Relaxed surfaces of ZnSiO3 (C2/c)

Miller indices refer to the conventional cell with roughly a = 9.8 Å, b = 9.2 Å, c = 5.3 Å, beta = 111.4°. A slab's termination, or an adsorbate's site, needn't be the most stable one. Unless it was free, the lattice is the bulk crystal's, which may come from another functional.

A (010) slab with H2O added as an adsorbate (2 H, 49 O, 16 Si and 16 Zn atoms), relaxed in r2SCAN with the first 24 atoms held:
83
Lattice="3.6273 9.1042 0 -10.5884 0 0 0 0 23.4397" pbc="T T F"
O -5.314 1.198 5.993
O -0.026 1.194 5.993
O -4.3 7.918 6.003
O 0.995 7.917 6.001
Zn -9.273 0 6.081
Zn -3.975 0.003 6.081
Si -5.823 1.874 7.362
Si -0.53 1.872 7.363
O -5.897 3.497 7.393
O -0.602 3.495 7.396
O -3.709 5.617 7.395
O 1.586 5.616 7.392
Si -3.782 7.239 7.367
Si 1.512 7.238 7.365
Zn -7.45 4.557 7.56
Zn -2.156 4.555 7.562
O -7.336 1.348 7.821
O -2.043 1.347 7.825
O -2.263 7.761 7.817
O 3.031 7.76 7.816
O -9.992 1.382 8.481
O -4.7 1.382 8.482
O -4.901 7.723 8.496
O 0.394 7.724 8.494
Si -8.477 1.787 8.941
Si -3.185 1.792 8.939
Si -6.422 7.322 8.938
Si -1.127 7.319 8.941
O -8.453 3.421 9.009
O -3.151 3.425 9.008
Zn -4.796 4.559 9.002
Zn 0.489 4.551 9.002
O -6.447 5.689 9.006
O -1.156 5.684 9.015
O -8.163 1.067 10.343
O -2.864 1.073 10.337
O -6.754 8.045 10.334
O -1.462 8.041 10.335
Zn -7.435 4.559 10.442
Zn -1.326 0.014 10.471
Zn -2.16 4.558 10.476
Zn -3.011 9.086 10.473
O -5.914 3.475 10.567
O -0.621 3.491 10.632
O -3.71 5.609 10.607
O 1.612 5.612 10.58
Zn -3.974 0.008 11.927
O -5.633 1.126 11.912
O -0.324 1.134 11.938
O -4.008 7.956 11.935
O 1.301 7.973 11.898
Zn -5.669 9.058 11.928
Si -5.581 2.759 11.964
Si -0.33 2.765 12.034
Si -4.033 6.314 12.017
Si 1.264 6.342 11.966
O -4.068 3.157 12.411
O -0.261 5.938 12.386
O -5.559 5.926 12.457
O 1.17 3.189 12.555
O -6.73 3.208 13.079
O -1.472 3.196 13.145
O -8.218 5.891 13.118
O -2.861 5.889 13.101
Zn -2.992 9.08 13.348
Zn 2.279 9.1 13.368
O -2.903 1.046 13.525
Si -1.352 6.416 13.543
O -6.758 8.036 13.521
O -1.431 8.04 13.536
O -8.16 1.053 13.573
Si -8.221 2.666 13.566
Si -2.997 2.676 13.586
Si -6.683 6.409 13.581
Zn 0.635 4.625 14.779
O -3.557 3.302 14.944
O -0.764 5.75 14.89
O -8.625 3.381 14.975
O -6.243 5.739 14.956
Zn -5.093 4.303 15.089
H -7.279 3.357 15.992
O -6.362 3.291 16.376
H -6.204 2.373 16.611

A (010) slab with NH3 added as an adsorbate (3 H, 1 N, 48 O, 16 Si and 16 Zn atoms), relaxed in r2SCAN with the first 24 atoms held:
84
Lattice="3.6273 9.1042 0 -10.5884 0 0 0 0 23.4397" pbc="T T F"
O -5.314 1.198 5.993
O -0.026 1.194 5.993
O -4.3 7.918 6.003
O 0.995 7.917 6.001
Zn -9.273 0 6.081
Zn -3.975 0.003 6.081
Si -5.823 1.874 7.362
Si -0.53 1.872 7.363
O -5.897 3.497 7.393
O -0.602 3.495 7.396
O -3.709 5.617 7.395
O 1.586 5.616 7.392
Si -3.782 7.239 7.367
Si 1.512 7.238 7.365
Zn -7.45 4.557 7.56
Zn -2.156 4.555 7.562
O -7.336 1.348 7.821
O -2.043 1.347 7.825
O -2.263 7.761 7.817
O 3.031 7.76 7.816
O -9.992 1.382 8.481
O -4.7 1.382 8.482
O -4.901 7.723 8.496
O 0.394 7.724 8.494
Si -8.477 1.788 8.941
Si -3.185 1.792 8.939
Si -6.421 7.32 8.938
Si -1.127 7.319 8.942
O -8.453 3.422 9.009
O -3.154 3.424 9.009
Zn -4.797 4.562 9.004
Zn 0.49 4.555 9
O -6.449 5.687 9.006
O -1.158 5.685 9.014
O -8.159 1.066 10.341
O -2.862 1.072 10.336
O -6.753 8.041 10.334
O -1.458 8.042 10.337
Zn -7.444 4.561 10.448
Zn -1.324 0.011 10.467
Zn -2.163 4.557 10.472
Zn -3.001 9.095 10.473
O -5.922 3.483 10.593
O -0.62 3.496 10.621
O -3.711 5.612 10.597
O 1.607 5.621 10.579
Zn -3.965 0.016 11.93
O -5.625 1.131 11.919
O -0.316 1.136 11.925
O -4 7.96 11.929
O 1.306 7.977 11.904
Zn -5.66 9.062 11.923
Si -5.574 2.766 11.985
Si -0.309 2.767 12.017
Si -4.026 6.318 12.009
Si 1.278 6.346 11.972
O -4.052 3.159 12.408
O -0.239 5.936 12.415
O 1.203 3.183 12.509
O -5.547 5.929 12.458
O -6.709 3.2 13.126
O -1.439 3.2 13.143
O -8.191 5.895 13.107
O -2.849 5.89 13.083
Zn -2.989 9.082 13.345
Zn -1.333 0.001 13.361
O -2.884 1.056 13.524
Si -1.352 6.421 13.549
O -6.743 8.044 13.522
O -1.427 8.044 13.543
O -8.158 1.052 13.568
Si -8.224 2.667 13.57
Si -2.973 2.687 13.58
Si -6.666 6.416 13.583
Zn 0.563 4.581 14.768
O -3.527 3.323 14.934
O -0.797 5.75 14.908
O -8.686 3.363 14.962
O -6.219 5.758 14.962
Zn -5.116 4.264 15.117
H -7.202 3.292 16.202
N -6.249 3.315 16.583
H -5.969 2.376 16.841
H -6.277 3.873 17.428

A (010) slab with NH3 added as an adsorbate (3 H, 1 N, 48 O, 16 Si and 16 Zn atoms), relaxed in r2SCAN with the first 24 atoms held:
84
Lattice="3.6273 9.1042 0 -10.5884 0 0 0 0 23.4397" pbc="T T F"
O -5.314 1.198 5.993
O -0.026 1.194 5.993
O -4.3 7.918 6.003
O 0.995 7.917 6.001
Zn -9.273 0 6.081
Zn -3.975 0.003 6.081
Si -5.823 1.874 7.362
Si -0.53 1.872 7.363
O -5.897 3.497 7.393
O -0.602 3.495 7.396
O -3.709 5.617 7.395
O 1.586 5.616 7.392
Si -3.782 7.239 7.367
Si 1.512 7.238 7.365
Zn -7.45 4.557 7.56
Zn -2.156 4.555 7.562
O -7.336 1.348 7.821
O -2.043 1.347 7.825
O -2.263 7.761 7.817
O 3.031 7.76 7.816
O -9.992 1.382 8.481
O -4.7 1.382 8.482
O -4.901 7.723 8.496
O 0.394 7.724 8.494
Si -8.474 1.782 8.942
Si -3.186 1.788 8.942
Si -6.421 7.324 8.944
Si -1.129 7.324 8.938
O -8.453 3.419 9.004
O -3.16 3.424 9.011
Zn 0.489 4.55 8.988
Zn -4.801 4.559 8.983
O -6.446 5.688 9.005
O -1.155 5.689 9.009
O -8.159 1.075 10.347
O -2.862 1.062 10.339
O -6.748 8.038 10.343
O -1.462 8.041 10.335
Zn -7.442 4.547 10.433
Zn -1.313 0.009 10.471
Zn -2.167 4.57 10.453
O -5.907 3.481 10.574
O -0.647 3.481 10.59
O -3.693 5.645 10.613
O 1.613 5.612 10.579
Zn -3.022 9.078 10.565
O -0.331 1.142 11.934
O 1.301 7.955 11.913
Zn -0.377 9.042 11.888
Zn -9.236 0.03 11.997
O -5.619 1.136 11.951
Si -5.596 2.766 11.974
Si -0.323 2.776 11.992
Si 1.28 6.321 11.978
Si -4.01 6.359 12.019
O -3.978 7.984 11.995
O -4.081 3.182 12.438
O -0.23 5.876 12.423
O 1.179 3.227 12.461
O -5.526 5.931 12.478
O -6.743 3.221 13.087
O -1.464 3.208 13.118
O -8.176 5.89 13.114
O -2.878 5.866 13.136
Zn 2.28 9.099 13.345
O -8.224 1.09 13.489
Si -8.266 2.703 13.538
Si -1.346 6.397 13.538
O -1.389 8.003 13.461
Zn -6.501 0.164 13.584
O -2.9 1.049 13.566
Si -2.971 2.667 13.554
Si -6.667 6.432 13.575
O -6.754 8.049 13.557
Zn -4.81 4.58 14.777
Zn 0.537 4.577 14.819
O -3.546 3.297 14.934
O -8.718 3.37 14.938
O -0.827 5.745 14.923
O -6.16 5.758 14.951
H -4.981 1.491 15.31
N -5.825 0.929 15.428
H -6.507 1.49 15.929
H -5.564 0.148 16.02

A (010) slab (48 O, 16 Si and 16 Zn atoms), relaxed in r2SCAN with the first 24 atoms held:
80
Lattice="3.6273 9.1042 0 -10.5884 0 0 0 0 23.4397" pbc="T T F"
O -5.314 1.198 5.993
O -0.026 1.194 5.993
O -4.3 7.918 6.003
O 0.995 7.917 6.001
Zn -9.273 0 6.081
Zn -3.975 0.003 6.081
Si -5.823 1.874 7.362
Si -0.53 1.872 7.363
O -5.897 3.497 7.393
O -0.602 3.495 7.396
O -3.709 5.617 7.395
O 1.586 5.616 7.392
Si -3.782 7.239 7.367
Si 1.512 7.238 7.365
Zn -7.45 4.557 7.56
Zn -2.156 4.555 7.562
O -7.336 1.348 7.821
O -2.043 1.347 7.825
O -2.263 7.761 7.817
O 3.031 7.76 7.816
O -9.992 1.382 8.481
O -4.7 1.382 8.482
O -4.901 7.723 8.496
O 0.394 7.724 8.494
Si -8.477 1.789 8.939
Si -3.185 1.789 8.941
Si -6.422 7.32 8.941
Si -1.127 7.321 8.941
O -8.451 3.423 9.007
O -3.157 3.423 9.008
Zn -4.803 4.555 9
Zn 0.491 4.554 8.999
O -6.451 5.687 9.011
O -1.156 5.687 9.01
O -8.156 1.07 10.338
O -2.863 1.069 10.339
O -6.751 8.041 10.337
O -1.456 8.041 10.337
Zn -6.622 0 10.477
Zn -1.328 0.001 10.477
Zn -7.451 4.554 10.457
Zn -2.156 4.555 10.457
O -5.915 3.487 10.593
O -0.622 3.486 10.594
O -3.694 5.619 10.596
O 1.599 5.619 10.594
Zn -9.268 0.001 11.933
Zn -3.973 0.002 11.934
O -5.62 1.134 11.924
O -0.326 1.133 11.925
O -3.994 7.973 11.923
O 1.299 7.972 11.923
Si -5.592 2.767 11.991
Si -0.299 2.767 11.993
Si -4.022 6.339 11.993
Si 1.272 6.338 11.992
O -4.075 3.174 12.446
O 1.217 3.174 12.449
O -5.54 5.934 12.445
O -0.247 5.933 12.442
O -6.733 3.211 13.108
O -1.439 3.209 13.112
O -8.177 5.896 13.111
O -2.884 5.899 13.115
Zn -6.62 0.001 13.371
Zn -1.327 0 13.371
O -8.173 1.061 13.538
O -2.88 1.061 13.539
O -6.736 8.044 13.539
O -1.441 8.045 13.539
Si -8.246 2.684 13.569
Si -2.954 2.683 13.569
Si -6.662 6.422 13.568
Si -1.366 6.423 13.569
O -8.754 3.362 14.937
O -3.466 3.36 14.937
Zn -4.806 4.553 14.853
Zn 0.491 4.553 14.852
O -6.151 5.743 14.935
O -0.851 5.745 14.934
